Relaxed structures: Fm-3m BaS(100) on R-3m CsICl2(12-32)

7 cells of BaS(100) on 2 of CsICl2(12-32), with [01-3] along [3-2-1-1]; the film is strained by +4.4% and −4.7% in the plane and +0.2% along its normal. The learned potential PET-MAD placed the film on the substrate, for up to three pairs of terminations. DFT then relaxed up to 6 Å on each side of the interface, with the rest of the substrate held and the rest of the film rigid, and the same atoms of each slab alone.

The interface (42 Ba, 40 Cl, 20 Cs, 20 I and 42 S atoms), relaxed in r2SCAN+rVV10:
164
Lattice="5.8167 8.5779 0 -10.7391 8.5779 0 0 0 51.2" pbc="T T F"
Cl -2.93 4.786 6.695
Cl -5.391 13.364 6.695
I -4.274 6.817 7.416
I 4.004 6.817 7.416
Cs -8.417 6.771 7.779
Cs -0.14 6.771 7.779
Cl -5.614 8.859 8.24
Cl 2.664 8.859 8.24
Cl -9.924 9.757 8.625
Cl -1.647 9.757 8.625
I -0.512 3.172 9.458
I -2.973 11.75 9.458
Cs -7.065 11.758 9.568
Cs 1.213 11.758 9.568
Cl -1.827 5.209 10.344
Cl -4.288 13.787 10.344
Cl -6.461 6.065 10.682
Cl 1.817 6.065 10.682
Cs -3.6 8.162 11.426
Cs 4.678 8.162 11.426
I -7.721 8.143 11.502
I 0.557 8.143 11.502
Cl -8.977 10.217 12.296
Cl -0.699 10.217 12.296
Cl -2.88 2.466 12.618
Cl -5.342 11.044 12.618
I -4.139 4.534 13.425
Cs 0 4.534 13.425
I -6.6 13.112 13.425
Cs -2.461 13.112 13.425
Cl -5.397 6.602 14.232
Cl 2.88 6.602 14.232
Cl -1.762 7.429 14.555
Cl -4.223 16.007 14.555
I -0.559 0.919 15.362
Cs -7.159 9.497 15.362
I -3.02 9.497 15.362
Cs 1.118 9.497 15.362
Cl -1.818 2.987 16.169
Cl -4.279 11.565 16.169
Cl 1.818 3.814 16.491
Cl -0.643 12.392 16.491
Cs -3.58 5.882 17.298
I 0.559 5.882 17.298
Cs -6.041 14.46 17.298
I -1.902 14.46 17.298
Cl -8.977 7.95 18.105
Cl -0.699 7.95 18.105
Cl -5.341 8.777 18.428
Cl 2.936 8.777 18.428
Cs 0 2.267 19.235
I -6.6 10.845 19.235
Cs -2.461 10.845 19.235
I 1.678 10.845 19.235
Cl -5.397 4.335 20.042
Cl 2.88 4.335 20.042
Cl -1.649 5.109 20.47
Cl -4.104 13.662 20.47
Cs 1.123 7.23 21.234
Cs -7.144 7.289 21.212
I -5.453 15.717 21.22
I -2.947 7.193 21.255
Cl 3.971 9.19 21.977
Cl -4.217 9.261 21.981
Cl -9.039 10.172 22.244
Cl -0.683 10.285 22.298
Cs -3.575 3.58 23.067
Cs -6.072 12.056 23.1
I -2.003 12.101 23.644
I 0.34 3.385 23.728
Cl 3.096 6.005 24.75
Cs -4.819 16.86 24.89
Cl -4.571 6.145 25.076
I 1.861 8.248 25.116
Cl -3.412 13.697 25.065
I -6.151 8.196 25.187
Cs -2.106 8.491 25.188
Cl -0.931 4.948 25.256
Cl -7.647 10.226 25.551
Cl 0.775 10.488 25.66
Ba 1.993 6.104 28.398
S -1.193 6.777 28.431
S -3.368 10.32 28.427
Ba -2.049 3.67 28.463
Ba -4.386 7.271 28.542
Ba -6.541 10.983 28.522
Ba -2.512 13.427 28.453
S -5.619 14.096 28.517
S 1.067 3.044 28.571
S -5.198 4.255 28.628
S 2.959 9.178 28.631
S -7.492 7.907 28.681
Ba -0.188 9.811 28.655
Ba -10.53 8.572 28.796
S 1.972 6.111 31.635
Ba 1.091 3.069 31.71
S -2.044 3.663 31.666
Ba -5.186 4.267 31.727
Ba -1.155 6.702 31.668
S -4.278 7.323 31.69
Ba 2.868 9.17 31.738
S -0.264 9.769 31.744
Ba -3.397 10.382 31.671
S -6.52 10.993 31.69
S -2.518 13.427 31.672
Ba -5.642 14.046 31.697
Ba -7.408 7.913 31.755
S -10.549 8.552 31.796
S 1.081 3.033 34.908
Ba -2.051 3.646 34.908
S -5.183 4.259 34.908
Ba 1.976 6.097 34.908
S -1.156 6.71 34.908
Ba -4.288 7.322 34.908
S -7.42 7.935 34.908
Ba -10.553 8.548 34.908
S 2.871 9.16 34.908
Ba -0.261 9.773 34.908
S -3.393 10.386 34.908
Ba -6.526 10.999 34.908
Ba -2.499 13.449 34.908
S -5.631 14.062 34.908
Ba 1.081 3.033 38.108
S -2.051 3.646 38.108
Ba -5.183 4.259 38.108
S 1.976 6.097 38.108
Ba -1.156 6.71 38.108
S -4.288 7.322 38.108
Ba -7.42 7.935 38.108
S -10.553 8.548 38.108
Ba 2.871 9.16 38.108
S -0.261 9.773 38.108
Ba -3.393 10.386 38.108
S -6.526 10.999 38.108
S -2.499 13.449 38.108
Ba -5.631 14.062 38.108
S 1.082 3.035 41.322
Ba -2.048 3.647 41.314
S -5.182 4.26 41.322
Ba 1.979 6.097 41.314
S -1.155 6.711 41.322
Ba -4.285 7.323 41.314
S -7.42 7.937 41.322
Ba -10.549 8.548 41.314
S 2.872 9.162 41.322
Ba -0.258 9.774 41.314
S -3.393 10.387 41.322
Ba -6.522 10.999 41.314
Ba -2.495 13.45 41.314
S -5.63 14.064 41.322
Ba 1.084 3.026 44.443
S -2.046 3.642 44.443
Ba -5.18 4.252 44.443
S 1.981 6.093 44.443
Ba -1.153 6.702 44.443
S -4.284 7.318 44.443
Ba -7.418 7.928 44.443
S -10.548 8.544 44.443
Ba 2.874 9.153 44.443
S -0.257 9.769 44.443
Ba -3.391 10.379 44.443
S -6.521 10.994 44.443
S -2.494 13.445 44.443
Ba -5.628 14.055 44.443

The strained slab of Fm-3m BaS(100) alone (42 Ba and 42 S atoms), relaxed in r2SCAN+rVV10:
84
Lattice="5.8167 8.5779 0 -10.7391 8.5779 0 0 0 30.24" pbc="T T F"
S 1.085 3.029 7.183
Ba -2.049 3.64 7.185
S -5.18 4.254 7.185
Ba 1.978 6.089 7.181
S -1.153 6.707 7.184
Ba -4.286 7.314 7.181
S -7.415 7.93 7.185
Ba -10.551 8.542 7.182
S 2.876 9.156 7.188
Ba -0.259 9.765 7.182
S -3.394 10.382 7.184
Ba -6.517 10.99 7.183
Ba -2.497 13.444 7.183
S -5.625 14.058 7.185
Ba 1.082 3.032 10.31
S -2.052 3.647 10.308
Ba -5.182 4.259 10.313
S 1.974 6.096 10.307
Ba -1.158 6.71 10.313
S -4.288 7.323 10.308
Ba -7.422 7.933 10.316
S -10.554 8.55 10.308
Ba 2.872 9.158 10.312
S -0.262 9.774 10.308
Ba -3.394 10.384 10.315
S -6.526 10.999 10.309
S -2.499 13.452 10.309
Ba -5.632 14.063 10.313
S 1.081 3.035 13.524
Ba -2.051 3.648 13.524
S -5.183 4.26 13.524
Ba 1.976 6.098 13.524
S -1.156 6.711 13.524
Ba -4.288 7.324 13.524
S -7.42 7.936 13.524
Ba -10.553 8.549 13.524
S 2.871 9.162 13.524
Ba -0.261 9.775 13.524
S -3.393 10.387 13.524
Ba -6.526 11 13.524
Ba -2.499 13.451 13.524
S -5.631 14.064 13.524
Ba 1.081 3.035 16.724
S -2.051 3.648 16.724
Ba -5.183 4.26 16.724
S 1.976 6.098 16.724
Ba -1.156 6.711 16.724
S -4.288 7.324 16.724
Ba -7.42 7.936 16.724
S -10.553 8.549 16.724
Ba 2.871 9.162 16.724
S -0.261 9.775 16.724
Ba -3.393 10.387 16.724
S -6.526 11 16.724
S -2.499 13.451 16.724
Ba -5.631 14.064 16.724
S 1.082 3.036 19.938
Ba -2.048 3.648 19.931
S -5.182 4.262 19.938
Ba 1.979 6.099 19.931
S -1.155 6.713 19.938
Ba -4.285 7.324 19.931
S -7.42 7.938 19.938
Ba -10.549 8.55 19.931
S 2.872 9.164 19.938
Ba -0.258 9.775 19.931
S -3.393 10.389 19.938
Ba -6.522 11.001 19.931
Ba -2.496 13.451 19.931
S -5.63 14.065 19.938
Ba 1.084 3.028 23.059
S -2.046 3.643 23.059
Ba -5.181 4.253 23.059
S 1.98 6.094 23.059
Ba -1.154 6.704 23.059
S -4.284 7.32 23.059
Ba -7.418 7.929 23.059
S -10.548 8.545 23.059
Ba 2.873 9.155 23.059
S -0.257 9.771 23.059
Ba -3.391 10.38 23.059
S -6.521 10.996 23.059
S -2.494 13.447 23.059
Ba -5.628 14.056 23.059
